Relaxed point defects in Sc4ZnSnS12In2 (P21)

Each is one defect in a periodic cell, named by the atoms that it adds and removes. Nearby atoms may have rearranged, and its site needn't be the most stable one. Unless it was free, the lattice is the bulk crystal's, which may come from another functional.

Zn in place of one S atom (In8S47Sc16Sn4Zn5, charge +4), loosely relaxed in r2SCAN:
80
Lattice="-7.6511 0 10.3548 7.6653 0 10.3519 -7.6582 12.5898 0.0014" pbc="T T T"
S -0.882 1.471 0.092
Sc -4.648 7.663 1.659
S -6.693 7.536 3.329
S -2.876 2.2 3.414
S 0.974 2.217 3.397
S -2.757 7.452 3.351
Sc -2.797 4.808 3.598
In -0.943 2.395 4.914
In -4.796 2.485 4.925
S -10.43 11.14 5.031
S -6.709 11.144 5.095
S -4.78 4.951 5.211
S -0.944 4.871 5.3
In -3.019 8.655 5.429
In -6.7 8.673 5.506
S -0.816 8.708 6.827
Sc -8.514 11.183 6.838
Sc -4.893 11.214 6.827
S -0.968 1.183 7.033
S -4.821 1.233 7.059
S 2.896 1.194 7.061
S -8.617 8.504 7.055
S -4.788 8.515 7.058
Zn 0.956 8.044 8.138
S -10.624 11.432 8.592
S -6.697 11.358 8.65
S -2.791 11.42 8.578
S -2.767 4.134 8.7
S 0.895 4.064 8.708
S -6.757 4.28 8.713
Sc -6.754 1.815 8.803
Sc 0.902 1.387 8.884
Sc -2.791 1.534 8.881
Sc 4.857 1.519 8.869
Sn 2.869 3.861 10.045
Sn -4.746 3.98 10.041
S -10.581 7.75 10.142
S -6.668 7.703 10.096
S -2.813 7.76 10.148
Zn -0.932 3.74 10.192
Zn -8.627 3.808 10.192
S 0.972 7.714 10.311
S -0.971 1.428 10.525
S 2.903 1.491 10.54
S -4.839 1.584 10.471
Zn -6.695 10.004 10.492
Sn -10.489 10.124 10.62
Sn -2.849 10.133 10.622
Zn 0.954 9.851 11.24
Sc -8.508 7.608 11.742
Sc -4.867 7.756 11.764
S -4.835 10.367 11.942
Sc -1.073 7.547 12.007
S -8.526 10.285 11.961
S -0.971 5.039 12.098
S -8.607 5.057 12.091
S -4.767 5.146 12.119
S 2.895 5.091 12.119
S -12.364 10.359 12.142
S -1.017 10.336 12.171
S -6.69 7.491 13.603
S 0.975 2.257 13.725
S -2.975 7.455 13.712
S -2.895 2.211 13.76
Sc -6.745 4.814 13.949
Sc 0.913 4.864 13.946
Sc -2.838 4.813 13.97
In -0.948 2.435 15.224
In -4.792 2.447 15.322
In -6.692 9.068 15.38
S -10.622 11.127 15.377
S -6.699 11.493 15.471
S -4.797 4.926 15.586
S -0.95 4.897 15.649
In -2.73 8.669 15.783
Sc -8.791 11.326 16.898
Sc -4.603 11.362 16.898
S -4.921 8.731 17.187
S -0.911 1.215 17.371
S -2.8 4.112 19.06

Zn in place of one S atom (In8S47Sc16Sn4Zn5, charge -2), loosely relaxed in r2SCAN:
80
Lattice="-7.6511 0 10.3548 7.6653 0 10.3519 -7.6582 12.5898 0.0014" pbc="T T T"
S -1.048 1.474 0.207
Sc -4.776 7.632 1.608
S 1.105 2.167 3.328
S -2.868 2.211 3.351
S -6.664 7.496 3.394
S -2.781 7.47 3.405
Sc -2.829 4.862 3.564
In -0.873 2.223 4.743
In -4.728 2.41 4.958
S -6.704 11.129 5.143
S -10.531 11.172 5.217
S -4.701 4.877 5.291
S -0.768 4.689 5.356
In -6.699 8.669 5.525
In -2.848 8.726 5.487
Sc -4.82 11.14 6.848
S -0.992 1.098 6.931
Sc -8.575 11.109 6.862
S 2.847 1.136 7.032
S -4.805 1.169 7.039
S -8.625 8.483 7.036
S -4.761 8.483 7.022
S -0.957 8.51 7.054
Zn -0.098 3.813 7.602
S -7.125 3.938 8.384
S -2.424 4.057 8.403
S -6.69 11.263 8.689
S -10.531 11.429 8.693
S -2.899 11.433 8.703
Sc 0.871 1.237 8.809
Sc -2.876 1.613 8.811
Sc -6.799 1.538 8.918
Sc 4.723 1.632 8.94
Sn -4.918 4.572 9.498
Sn 2.487 4.333 9.576
Zn -8.705 3.771 10.111
Zn -1.073 3.666 10.233
S -10.477 7.727 10.23
S -2.839 7.728 10.232
S 1.056 7.673 10.244
S -4.777 2.072 10.338
S -6.62 7.65 10.278
S 2.679 1.863 10.394
S -0.985 1.408 10.471
Zn 1.027 9.995 10.548
Zn -6.647 9.961 10.598
Sn -10.472 10.104 10.702
Sn -2.831 10.104 10.701
Sc -8.499 7.576 11.899
Sc -0.826 7.612 11.859
S -0.863 5.027 12.037
Sc -4.783 7.636 11.992
S -8.497 10.266 12.05
S -0.834 10.269 12.019
S -8.55 5.007 12.111
S -12.445 10.309 12.051
S -4.803 10.315 12.06
S -4.697 5.114 12.243
S 2.983 5.094 12.188
S -2.772 7.512 13.723
S 0.984 2.235 13.833
S -2.758 2.255 13.818
S -6.681 7.475 13.796
Sc -6.556 4.83 13.892
Sc -2.809 4.89 13.933
Sc 1.048 4.855 13.906
In -4.696 2.395 15.307
In -0.891 2.529 15.429
S -6.7 11.177 15.517
S -0.869 4.994 15.595
S -10.507 11.177 15.575
S -4.726 4.853 15.677
In -2.86 8.714 15.831
In -6.696 8.724 15.884
Sc -4.835 11.174 17.238
Sc -8.548 11.185 17.263
S -1.035 1.145 17.421
S -4.762 8.51 17.381
S -2.831 4.076 18.938
S -6.668 11.378 19.071

Zn in place of one S atom (In8S47Sc16Sn4Zn5, charge -4), relaxed in r2SCAN:
80
Lattice="-7.6511 0 10.3548 7.6653 0 10.3519 -7.6582 12.5898 0.0014" pbc="T T T"
Sc -4.969 7.646 1.653
S -2.86 7.542 3.338
S 0.909 2.236 3.417
S -2.925 2.272 3.446
S -6.777 7.535 3.352
Sc -2.946 4.925 3.527
In -4.826 2.481 5.007
In -1.008 2.466 4.965
S -0.983 4.946 5.199
S -4.82 4.951 5.278
S -6.802 10.578 5.331
S -10.485 11.154 5.279
In -2.86 8.726 5.47
In -6.933 7.819 6.18
Sc -4.899 10.982 6.818
S 2.854 1.113 6.933
S -0.871 8.513 6.92
Sc -8.57 11.11 6.919
S -0.973 1.116 6.988
S -4.788 1.176 7.061
S -4.533 8.513 7.186
S 0.599 3.939 8.236
Zn -8.428 8.614 8.368
S -6.758 4.005 8.609
S -2.856 4.056 8.641
S -2.869 11.476 8.596
S -10.573 11.434 8.712
S -6.626 11.47 8.733
Sc -6.804 1.305 8.832
Sc -2.774 1.446 8.846
Sc 0.966 1.542 8.798
Sc 4.787 1.642 8.751
Sn 2.843 4.613 9.412
Zn -8.657 3.771 10.022
Sn -4.825 3.811 9.965
Zn -0.899 3.755 10.004
S -2.846 7.759 10.112
S 0.985 7.68 10.192
S -10.472 7.804 10.167
S -6.761 7.758 10.164
S 2.886 2.115 10.292
S -4.796 1.466 10.517
S -0.94 1.464 10.478
S 6.649 1.477 10.454
Zn 0.948 9.977 10.497
Zn -6.697 10.114 10.556
Sn -2.813 10.138 10.57
Sn -10.542 10.16 10.746
Sc -4.751 7.738 11.827
S -0.938 4.996 11.949
Sc -8.562 7.624 11.911
Sc -0.892 7.589 11.883
S -8.66 5.051 11.984
S -4.833 5.087 11.995
S -12.544 10.333 12.034
S -4.789 10.336 11.961
S -0.89 10.288 11.976
S -8.539 10.316 12.061
S 2.891 5.133 12.192
S -2.923 7.463 13.568
S -2.89 2.249 13.723
S -6.656 7.483 13.654
S 0.978 2.268 13.765
Sc -2.811 4.936 13.771
Sc 0.978 4.959 13.817
Sc -6.802 4.849 13.851
In -4.785 2.48 15.286
In -0.967 2.489 15.251
S -6.663 11.158 15.407
S -0.984 4.948 15.506
S -4.808 4.95 15.451
S -10.535 11.181 15.515
In -6.566 8.694 15.795
In -2.389 8.493 16.068
Sc -8.545 11.127 17.107
Sc -4.756 11.094 17.109
S -0.921 1.136 17.287
S -4.716 8.54 17.334
S -2.5 4.012 18.595
S -6.701 11.33 18.992

Zn in place of one S atom (In8S47Sc16Sn4Zn5, charge +3, atomic moments summing to 0.7 μB), loosely relaxed in r2SCAN:
80
Lattice="-7.6511 0 10.3548 7.6653 0 10.3519 -7.6582 12.5898 0.0014" pbc="T T T"
S -0.881 1.435 0.085
Zn -6.691 9.906 1.031
Sc -4.615 7.754 1.649
S -4.785 10.287 2.094
S -6.717 7.506 3.331
S -2.877 2.199 3.377
S 0.99 2.192 3.369
S -2.741 7.438 3.377
Sc -2.79 4.817 3.578
In -0.938 2.386 4.871
In -4.804 2.493 4.874
S -10.408 11.147 4.943
S -6.726 11.154 5.133
S -4.784 4.95 5.187
S -0.932 4.856 5.283
In -3.026 8.684 5.417
In -6.729 8.679 5.491
S -0.809 8.706 6.808
Sc -8.594 11.19 6.856
Sc -4.921 11.195 6.861
S -0.928 1.206 7.001
S -4.86 1.27 7.007
S -8.651 8.499 7.027
S -4.802 8.508 7.038
S 2.892 1.18 7.07
Zn 0.994 8.075 8.134
S -10.656 11.449 8.451
S -2.788 11.41 8.603
S 0.891 4.048 8.724
S -2.776 4.103 8.668
S -6.768 4.26 8.726
S -6.735 11.343 8.68
Sc -2.81 1.457 8.787
Sc -6.761 1.798 8.777
Sc 0.895 1.367 8.891
Sc 4.845 1.506 8.878
Sn -4.738 3.925 10.021
Sn 2.865 3.855 10.067
S -6.668 7.705 10.091
S -2.795 7.746 10.124
Zn -0.963 3.699 10.172
Zn -8.634 3.778 10.219
S -10.556 8.009 10.224
S 0.993 7.809 10.314
S -4.839 1.523 10.431
S -1.011 1.389 10.49
S 2.897 1.478 10.553
Zn -6.707 10.001 10.55
Sn -2.829 10.112 10.631
Sn -10.443 10.443 10.891
Sc -4.862 7.731 11.739
Sc -8.52 7.661 11.752
S -4.808 10.342 11.949
Sc -1.048 7.533 11.98
S -0.97 5.024 12.067
S -8.602 5.058 12.09
S -4.759 5.113 12.09
S 2.9 5.128 12.106
S -8.355 10.21 12.206
S -1.037 10.335 12.213
S -6.652 7.442 13.602
S -2.889 2.182 13.747
S 0.971 2.248 13.672
S -2.959 7.43 13.683
Sc -6.737 4.798 13.93
Sc -2.831 4.796 13.946
Sc 0.914 4.863 13.916
In -0.934 2.408 15.2
In -4.787 2.418 15.315
In -6.721 9.091 15.313
S -10.636 11.158 15.407
S -6.728 11.507 15.478
S -4.781 4.896 15.57
S -0.95 4.867 15.627
In -2.741 8.691 15.733
Sc -8.793 11.312 16.918
Sc -4.559 11.384 16.853
S -4.935 8.75 17.115
S -0.932 1.216 17.369
S -2.802 4.095 19.079

Zn in place of one S atom (In8S47Sc16Sn4Zn5, charge -1, atomic moments summing to 0.6 μB), loosely relaxed in r2SCAN:
80
Lattice="-7.6511 0 10.3548 7.6653 0 10.3519 -7.6582 12.5898 0.0014" pbc="T T T"
Sc -4.786 7.649 1.568
S -2.879 2.206 3.32
S 1.113 2.158 3.28
S -6.658 7.497 3.385
S -2.805 7.46 3.386
Sc -2.856 4.855 3.528
In -0.87 2.187 4.681
In -4.732 2.399 4.937
S -6.696 11.148 5.132
S -10.525 11.21 5.214
S -0.763 4.665 5.325
S -4.689 4.872 5.28
In -6.691 8.686 5.505
In -2.838 8.734 5.465
Sc -8.575 11.109 6.84
Sc -4.799 11.135 6.824
S -0.936 1.139 6.923
S -4.783 1.217 7.048
S 2.857 1.153 7.03
S -8.618 8.501 7.019
S -4.752 8.494 7
S -0.947 8.52 7.034
Zn -0.191 3.869 7.494
S -7.176 3.997 8.507
S -2.264 4.115 8.539
S -6.682 11.229 8.673
S -2.891 11.428 8.687
S -10.516 11.453 8.686
Sc 0.915 1.147 8.814
Sc -2.821 1.605 8.802
Sc -6.802 1.56 8.936
Sc 4.743 1.598 8.939
Sn -4.918 4.569 9.511
Sn 2.418 4.141 9.66
Zn -8.765 3.753 10.192
S -10.475 7.745 10.215
S -2.84 7.742 10.234
S 1.036 7.674 10.231
S -4.729 2.063 10.313
S -6.624 7.643 10.276
S 2.708 1.702 10.436
S -0.939 1.363 10.479
Zn -1.139 3.602 10.454
Zn 1.023 10.005 10.535
S 6.614 1.447 10.57
Zn -6.648 9.951 10.604
Sn -10.468 10.12 10.7
Sn -2.831 10.119 10.7
Sc -8.507 7.594 11.898
Sc -0.835 7.648 11.867
Sc -4.787 7.661 11.981
S -12.449 10.314 12.038
S -0.834 10.289 12.019
S -8.568 5.016 12.135
S -0.868 5.055 12.119
S 2.936 5.073 12.132
S -8.494 10.27 12.054
S -4.804 10.329 12.057
S -4.695 5.111 12.181
S -2.79 7.514 13.731
S 0.979 2.243 13.815
S -2.761 2.253 13.789
S -6.678 7.471 13.79
Sc -6.551 4.825 13.854
Sc 1.029 4.864 13.946
Sc -2.805 4.896 13.952
In -4.701 2.377 15.274
In -0.901 2.5 15.401
S -6.69 11.203 15.511
S -0.885 4.967 15.633
S -10.494 11.193 15.561
S -4.746 4.839 15.651
In -2.861 8.743 15.824
In -6.683 8.744 15.867
Sc -4.833 11.206 17.235
Sc -8.536 11.188 17.253
S -1.015 1.167 17.428
S -4.757 8.544 17.378
S -2.918 4.092 19.046
S -6.664 11.404 19.07

Zn in place of one Sn atom (In8S48Sc16Sn3Zn5, charge -2), relaxed in r2SCAN:
80
Lattice="-7.6511 0 10.3548 7.6653 0 10.3519 -7.6582 12.5898 0.0014" pbc="T T T"
S -0.952 1.362 0.215
Sc -4.892 7.754 1.442
S -6.719 7.499 3.29
S -2.878 7.51 3.273
S -2.884 2.27 3.437
S 0.979 2.256 3.449
Sc -2.818 4.924 3.572
In -0.957 2.452 4.939
In -4.784 2.498 4.993
S -6.658 11.254 5.103
S -4.79 4.968 5.207
S -10.521 11.313 5.156
S -0.953 4.924 5.285
In -6.67 8.782 5.361
In -2.87 8.766 5.368
Sc -8.532 11.171 6.775
S -4.777 8.528 6.907
S -0.956 8.514 6.903
S -8.623 8.562 6.857
Sc -4.763 11.18 6.874
S -0.953 1.217 7.047
S -4.779 1.224 7.076
S 2.877 1.214 7.089
S -6.713 11.323 8.646
S -10.532 11.385 8.61
S -6.77 3.978 8.734
S -2.803 4.03 8.75
S 0.888 3.966 8.733
S -2.87 11.319 8.667
Sc -6.762 1.302 8.91
Sc 0.903 1.291 8.909
Sc 4.852 1.285 8.916
Sc -2.804 1.429 8.895
Sn -4.798 3.834 10.081
Sn 2.868 3.782 10.065
S -6.703 7.692 10.136
S -2.881 7.71 10.115
S 0.988 7.687 10.129
S -10.532 7.755 10.145
Zn -8.609 3.663 10.217
Zn -0.942 3.696 10.235
Zn 0.859 10.001 10.546
S -0.972 1.374 10.553
S 2.869 1.423 10.597
S -4.77 1.455 10.575
Zn -6.626 10.001 10.557
Zn -2.858 10.026 10.639
Sn -10.505 10.12 10.664
Sc -0.985 7.764 11.712
Sc -4.754 7.868 11.725
Sc -8.512 7.634 11.793
S -4.784 10.331 11.915
S -0.95 10.255 11.934
S -8.529 10.289 11.992
S -12.51 10.352 11.964
S -8.611 5.027 12.075
S -0.949 5.038 12.084
S -4.783 5.113 12.102
S 2.886 5.095 12.086
S -6.671 7.498 13.645
S -2.872 7.5 13.625
S -2.881 2.255 13.805
S 0.973 2.254 13.801
Sc -6.734 4.903 13.92
Sc -2.804 4.921 13.903
Sc 0.896 4.905 13.906
In -0.955 2.45 15.308
In -4.773 2.496 15.367
S -10.515 11.24 15.507
S -6.738 11.255 15.455
S -0.948 4.923 15.639
S -4.777 4.966 15.568
In -6.709 8.782 15.714
In -2.864 8.84 15.652
Sc -4.856 11.202 17.123
S -4.765 8.578 17.214
Sc -8.622 11.149 17.23
S -0.95 1.206 17.409
S -6.668 11.328 19
S -2.798 3.978 19.098

Zn in place of one Sn atom (In8S48Sc16Sn3Zn5, charge -1, atomic moments summing to 0.7 μB), loosely relaxed in r2SCAN:
80
Lattice="-7.6511 0 10.3548 7.6653 0 10.3519 -7.6582 12.5898 0.0014" pbc="T T T"
S -0.954 1.361 0.212
Sc -4.869 7.74 1.467
S -6.711 7.507 3.302
S -2.876 7.513 3.282
S -2.885 2.273 3.435
S 0.977 2.261 3.45
Sc -2.819 4.917 3.579
In -0.96 2.457 4.939
In -4.781 2.505 4.995
S -6.663 11.242 5.096
S -10.519 11.293 5.129
S -4.791 4.975 5.211
S -0.952 4.931 5.286
In -6.673 8.77 5.39
In -2.871 8.765 5.381
Sc -8.542 11.177 6.771
S -4.775 8.533 6.924
S -0.956 8.521 6.913
S -8.625 8.562 6.881
Sc -4.771 11.19 6.863
S -0.955 1.217 7.044
S -4.778 1.227 7.076
S 2.875 1.218 7.089
S -6.714 11.322 8.636
S -10.531 11.391 8.596
S -6.777 3.984 8.734
S 0.89 3.976 8.733
S -2.869 11.333 8.662
S -2.805 4.048 8.755
Sc -6.762 1.317 8.906
Sc 0.903 1.308 8.904
Sc 4.852 1.314 8.912
Sc -2.804 1.442 8.888
Sn -4.804 3.832 10.078
Sn 2.869 3.789 10.066
S -10.535 7.741 10.143
S -6.703 7.682 10.148
S 0.989 7.679 10.149
Zn -8.613 3.665 10.22
Zn -0.941 3.694 10.227
S -2.873 7.743 10.153
S -0.972 1.377 10.548
Zn -6.675 9.991 10.529
Zn 0.928 9.99 10.51
S 2.868 1.429 10.59
S -4.769 1.457 10.57
Sn -10.503 10.108 10.638
Zn -2.873 10.052 10.604
Sc -8.53 7.618 11.809
Sc -0.954 7.694 11.76
Sc -4.784 7.824 11.764
S -0.939 10.225 11.838
S -4.799 10.315 11.85
S -12.496 10.346 11.959
S -8.542 10.282 11.986
S -8.612 5.026 12.08
S -0.952 5.03 12.084
S -4.779 5.111 12.103
S 2.884 5.094 12.093
S -2.872 7.511 13.628
S -6.68 7.506 13.653
S -2.883 2.263 13.806
S 0.974 2.261 13.805
Sc -6.738 4.897 13.926
Sc -2.808 4.913 13.917
Sc 0.901 4.898 13.918
In -0.956 2.457 15.31
In -4.776 2.503 15.369
S -6.731 11.249 15.448
S -10.515 11.241 15.51
S -0.948 4.932 15.64
S -4.78 4.975 15.568
In -6.703 8.775 15.735
In -2.863 8.821 15.68
Sc -4.845 11.21 17.117
S -4.763 8.58 17.237
Sc -8.614 11.16 17.216
S -0.949 1.21 17.408
S -6.667 11.33 18.987
S -2.797 3.988 19.098

Zn in place of one In atom (In7S48Sc16Sn4Zn5, charge -1), relaxed in r2SCAN:
80
Lattice="-7.6511 0 10.3548 7.6653 0 10.3519 -7.6582 12.5898 0.0014" pbc="T T T"
Sc -4.861 7.719 1.478
S -6.697 7.486 3.323
S -2.873 7.505 3.288
S 0.984 2.239 3.436
S -2.89 2.253 3.432
Sc -2.83 4.886 3.595
In -0.956 2.437 4.932
In -4.84 2.464 4.95
S -6.709 11.208 5.057
S -10.513 11.255 5.132
S -4.777 4.944 5.227
S -0.947 4.912 5.29
In -6.694 8.729 5.417
In -2.867 8.808 5.356
Sc -8.56 11.171 6.774
Sc -4.836 11.212 6.758
S -8.626 8.55 6.924
S -4.763 8.567 6.918
S -0.97 8.61 6.911
S -0.953 1.204 7.042
S -4.752 1.218 7.057
S 2.859 1.216 7.056
S -6.69 11.318 8.625
S -10.532 11.389 8.607
S -2.862 11.406 8.577
S -6.765 4.027 8.72
S 0.882 3.981 8.747
Sc -6.789 1.353 8.806
Sc 4.895 1.472 8.792
S -2.802 4.048 8.774
Sc 0.91 1.32 8.9
Sc -2.806 1.449 8.893
Sn -4.812 3.817 10.083
Sn 2.864 3.813 10.08
S -10.53 7.735 10.148
S -2.865 7.744 10.139
Zn -8.606 3.706 10.197
Zn -0.941 3.675 10.249
S -6.673 7.658 10.173
S 0.974 7.67 10.164
S -4.8 1.444 10.538
S -0.964 1.36 10.544
S 2.918 1.442 10.535
S 6.694 1.394 10.494
Zn -6.696 9.97 10.489
Zn 0.953 9.987 10.458
Sn -10.499 10.105 10.64
Sn -2.833 10.118 10.613
Sc -8.542 7.595 11.824
Sc -0.887 7.6 11.833
Sc -4.829 7.722 11.833
S -12.503 10.339 11.945
S -4.825 10.34 11.944
S -8.526 10.271 11.98
S -0.868 10.287 11.962
S -8.607 5.021 12.087
S -0.951 5.032 12.1
S -4.75 5.087 12.121
S 2.869 5.084 12.12
S -2.865 7.491 13.642
S -6.687 7.498 13.676
S -2.75 2.269 13.88
S 0.856 2.254 13.887
Sc -6.723 4.857 13.944
Sc -2.756 4.827 14.008
Sc 0.866 4.802 14
In -4.708 2.464 15.304
Zn -0.95 2.574 15.321
S -6.67 11.231 15.38
S -10.538 11.276 15.458
S -4.787 4.944 15.582
S -0.94 4.911 15.689
In -2.861 8.777 15.709
In -6.691 8.765 15.769
Sc -4.829 11.215 17.11
Sc -8.552 11.283 17.073
S -0.942 1.299 17.293
S -4.762 8.57 17.27
S -6.699 11.345 18.948
S -2.81 4.088 19.094

Sc in place of one S atom (In8S47Sc17Sn4Zn4, charge +1), loosely relaxed in r2SCAN:
80
Lattice="-7.6511 0 10.3548 7.6653 0 10.3519 -7.6582 12.5898 0.0014" pbc="T T T"
Sc -4.981 7.731 1.561
S -2.872 7.537 3.188
S -2.903 2.304 3.419
S 0.993 2.287 3.421
S -6.674 7.581 3.425
Sc -2.817 4.943 3.584
In -0.957 2.524 4.879
In -4.781 2.542 5.004
S -4.756 5.028 5.246
S -6.785 10.759 5.178
S -10.434 10.851 5.239
S -0.947 4.99 5.272
In -2.878 8.859 5.252
In -6.85 8.231 6.066
Sc -4.859 11.096 6.717
Sc -8.558 11.395 6.716
S -0.951 8.593 6.777
S -4.758 1.206 7.043
S 2.857 1.21 7.045
S -0.956 1.319 7.008
S -4.532 8.585 7.03
Sc -8.454 6.597 8.068
S -2.859 11.422 8.546
S -10.503 11.432 8.573
S -6.728 11.37 8.591
S -2.797 4.136 8.724
S 0.852 4.062 8.715
S -6.885 4.197 8.673
Sc -6.76 1.233 8.811
Sc 4.853 1.429 8.819
Sc 0.918 1.377 8.889
Sc -2.83 1.517 8.879
S -10.388 7.648 9.916
S -6.81 7.593 9.913
Sn 2.842 3.934 10.017
Sn -4.83 3.965 9.979
S 0.912 7.639 10.23
S -2.812 7.71 10.179
Zn -8.621 3.642 10.254
Zn -0.954 3.753 10.268
Zn -6.724 9.944 10.37
Zn 0.911 9.957 10.432
S -0.979 1.439 10.519
S 6.698 1.377 10.484
S -4.847 1.602 10.508
S 2.927 1.566 10.528
Sn -10.46 10.043 10.516
Sn -2.811 10.106 10.559
Sc -8.55 7.583 11.788
S -12.444 10.302 11.826
S -4.874 10.292 11.817
Sc -4.687 7.728 11.898
S -8.515 10.215 11.895
S -0.88 10.346 11.947
Sc -0.901 7.667 11.979
S -8.609 5.02 12.077
S -4.785 5.132 12.082
S 2.892 5.129 12.102
S -0.957 5.063 12.167
S -6.677 7.526 13.572
S -2.913 7.593 13.741
S -2.863 2.404 13.821
S 0.965 2.385 13.815
Sc -6.737 4.911 13.93
Sc -2.843 5.045 13.967
Sc 0.946 5.014 13.966
In -0.948 2.569 15.324
S -6.64 11.269 15.343
In -4.777 2.545 15.364
S -10.547 11.33 15.415
S -4.812 5.03 15.592
In -6.636 8.798 15.67
S -0.944 5.076 15.799
In -2.596 8.305 16.382
Sc -8.547 11.171 17.013
Sc -4.779 11.094 17.065
S -0.948 1.234 17.354
S -4.928 8.563 17.386
S -6.706 11.325 18.929
S -2.745 4.18 19.07

Sc in place of one S atom (In8S47Sc17Sn4Zn4, charge +3), loosely relaxed in r2SCAN:
80
Lattice="-7.6511 0 10.3548 7.6653 0 10.3519 -7.6582 12.5898 0.0014" pbc="T T T"
S -1.015 1.249 0.362
Sc -4.776 7.488 1.333
S -6.693 7.504 3.12
S -2.85 7.504 3.162
Sc -2.9 4.96 3.569
S -2.758 2.363 3.689
S 1.001 2.389 3.674
S -6.694 11.272 4.989
In -4.744 2.576 5.125
S -10.587 11.266 5.09
In -0.885 2.638 5.236
In -6.695 8.79 5.218
S -4.725 5.068 5.319
In -2.912 8.74 5.259
S -0.778 5.177 5.599
S -0.75 8.511 6.622
Sc -8.568 11.181 6.682
Sc -4.815 11.172 6.689
S -8.607 8.549 6.783
S -4.795 8.526 6.789
Sc 1.009 6.66 7.134
S -0.903 1.222 7.214
S 2.827 1.201 7.209
S -4.789 1.276 7.201
S -6.697 11.121 8.549
S -10.533 11.305 8.547
S -2.877 11.349 8.548
S -6.817 3.892 8.925
Sc -2.826 1.331 9.005
S -2.863 3.944 9.005
Sc 0.96 0.952 9.052
Sc -6.824 1.254 9.073
Sc 4.778 1.45 9.089
Sn 2.531 3.894 9.795
S 0.983 7.387 9.778
S -6.66 7.494 10.023
S -10.505 7.588 9.976
S -2.862 7.618 9.974
Sn -4.894 3.662 10.298
Zn 0.979 9.764 10.272
Zn -8.688 3.559 10.376
Zn -6.689 9.789 10.413
Sn -10.509 9.952 10.541
Sn -2.829 9.999 10.523
S 2.796 1.482 10.645
S -0.944 1.225 10.676
S -4.794 1.286 10.723
Zn -1.392 3.409 10.714
Sc -0.929 7.481 11.645
Sc -8.532 7.481 11.656
Sc -4.825 7.612 11.659
S -12.55 10.097 11.793
S -0.804 10.074 11.802
S -8.526 10.137 11.868
S -4.822 10.209 11.852
S 2.921 4.958 12.123
S -8.57 4.956 12.226
S -0.923 4.969 12.209
S -4.736 5.04 12.283
S -6.675 7.533 13.516
S -2.857 7.522 13.523
S 0.997 2.314 13.958
Sc 1.031 4.929 14.004
Sc -6.732 4.958 14.025
S -2.898 2.447 14.073
Sc -2.708 5.026 14.124
In -6.702 9.224 15.208
S -10.46 11.208 15.441
S -6.702 11.597 15.357
In -0.887 2.606 15.508
In -4.794 2.65 15.617
In -2.81 8.805 15.589
S -0.842 5.091 15.765
S -4.885 5.207 15.905
S -4.964 8.533 16.961
Sc -8.563 11.33 17.123
Sc -4.841 11.372 17.117
S -0.983 1.247 17.532
S -6.693 11.257 18.91
S -2.798 3.953 19.219

Sc in place of one S atom (In8S47Sc17Sn4Zn4, charge +5), loosely relaxed in r2SCAN:
80
Lattice="-7.6511 0 10.3548 7.6653 0 10.3519 -7.6582 12.5898 0.0014" pbc="T T T"
Sc 0.895 0.312 1.534
Sc -4.851 7.513 1.566
S -2.886 2.173 3.296
S -2.904 7.455 3.302
S 0.95 2.076 3.353
S -6.736 7.437 3.352
Sc -2.821 4.827 3.539
In -4.793 2.381 4.844
In -1.055 2.356 4.882
S -10.397 11.116 4.981
S -6.709 11.092 5.039
S -4.777 4.842 5.183
S -0.927 4.801 5.223
In -2.943 8.606 5.446
In -6.713 8.6 5.51
Sc -8.535 11.09 6.779
Sc -4.885 11.102 6.777
S -4.813 1.141 6.981
S -0.939 1.137 6.974
S 2.86 1.133 7.008
S -8.631 8.476 7.027
S -4.799 8.475 7.027
S -0.992 8.594 6.969
Sc -6.749 1.82 8.518
S -10.617 11.409 8.527
S -6.762 4.285 8.633
S -6.707 11.304 8.609
S -2.815 11.405 8.553
Sc 4.777 1.413 8.739
S -2.815 4.025 8.686
S 0.874 3.956 8.66
Sc -2.756 1.42 8.762
Sc 0.897 1.289 8.861
Sn 2.852 3.793 9.977
Sn -4.791 3.981 10.011
Zn -0.938 3.621 10.144
Zn -8.611 3.881 10.116
S -6.689 7.744 10.213
S -10.659 7.902 10.211
S -2.785 7.931 10.241
S 0.924 7.714 10.26
S -8.426 1.429 10.375
S -4.95 1.486 10.394
S -1.013 1.315 10.471
S 2.931 1.418 10.488
Zn -6.735 10.049 10.528
Sn -10.544 10.266 10.649
Sn -2.867 10.291 10.691
Zn 0.883 9.762 11.044
Sc -8.58 7.705 11.822
Sc -0.953 7.319 11.918
Sc -4.854 7.844 11.857
S -12.613 10.822 11.918
S -8.621 5.071 12.033
S -8.588 10.374 12.008
S -4.857 10.457 12.008
S -0.843 10.862 11.996
S -0.971 4.877 12.069
S 2.869 5 12.066
S -4.775 5.138 12.077
S -2.902 2.149 13.649
S 0.978 2.159 13.651
S -2.883 7.422 13.675
S -6.718 7.529 13.685
Sc -2.838 4.79 13.94
Sc -6.768 4.959 13.854
Sc 0.91 4.764 13.951
In -0.954 2.303 15.133
In -4.709 2.369 15.278
S -10.67 11.103 15.345
S -4.85 4.816 15.512
S -6.717 11.217 15.479
S -0.97 4.758 15.628
In -2.821 8.622 15.793
In -6.708 8.724 15.815
Sc -4.618 11.16 16.831
Sc -8.796 11.118 16.852
S -0.942 1.11 17.298
S -4.771 8.628 17.316
S -2.787 4.007 19.01
